Relaxed point defects in ZrTa4B10 (Cmmm)

Each is one defect in a periodic cell, named by the atoms that it adds and removes. Nearby atoms may have rearranged, and its site needn't be the most stable one. Unless it was free, the lattice is the bulk crystal's, which may come from another functional.

One interstitial H atom (B20HTa8Zr2), relaxed in r2SCAN with the lattice free:
31
Lattice="0 -5.3763 0.0013 0 0.0017 -6.7565 7.7748 8.0619 10.1328" pbc="T T T"
B 0.006 -3.571 -5.116
B 0.006 -1.799 -5.099
H 0.006 -3.535 -3.659
Ta 1.635 -2.677 -3.361
Zr 0.006 -0.037 -3.375
B 0.006 -1.821 -1.679
B 3.123 -1.793 -1.68
B 1.584 -0.908 -1.679
B 1.58 0.901 -1.681
B 3.125 1.788 -1.683
B 0.006 -3.573 -1.616
Ta 1.601 -2.694 0.004
Zr 0.006 -0.01 0.006
Ta 3.137 -0.002 -0.002
Ta 4.647 2.689 0.008
B 3.124 -1.795 1.693
B 1.589 -0.91 1.683
B 1.601 0.889 1.669
B 4.664 0.894 1.698
B 3.125 1.786 1.689
B 6.203 1.779 1.698
B 6.208 3.588 1.697
B 4.663 4.475 1.695
Ta 3.14 0 3.387
Ta 4.651 2.685 3.376
Ta 6.187 5.37 3.381
B 6.187 3.577 5.047
B 4.664 0.893 5.071
B 6.199 1.778 5.06
B 4.663 4.473 5.067
Ta 6.152 5.385 6.771
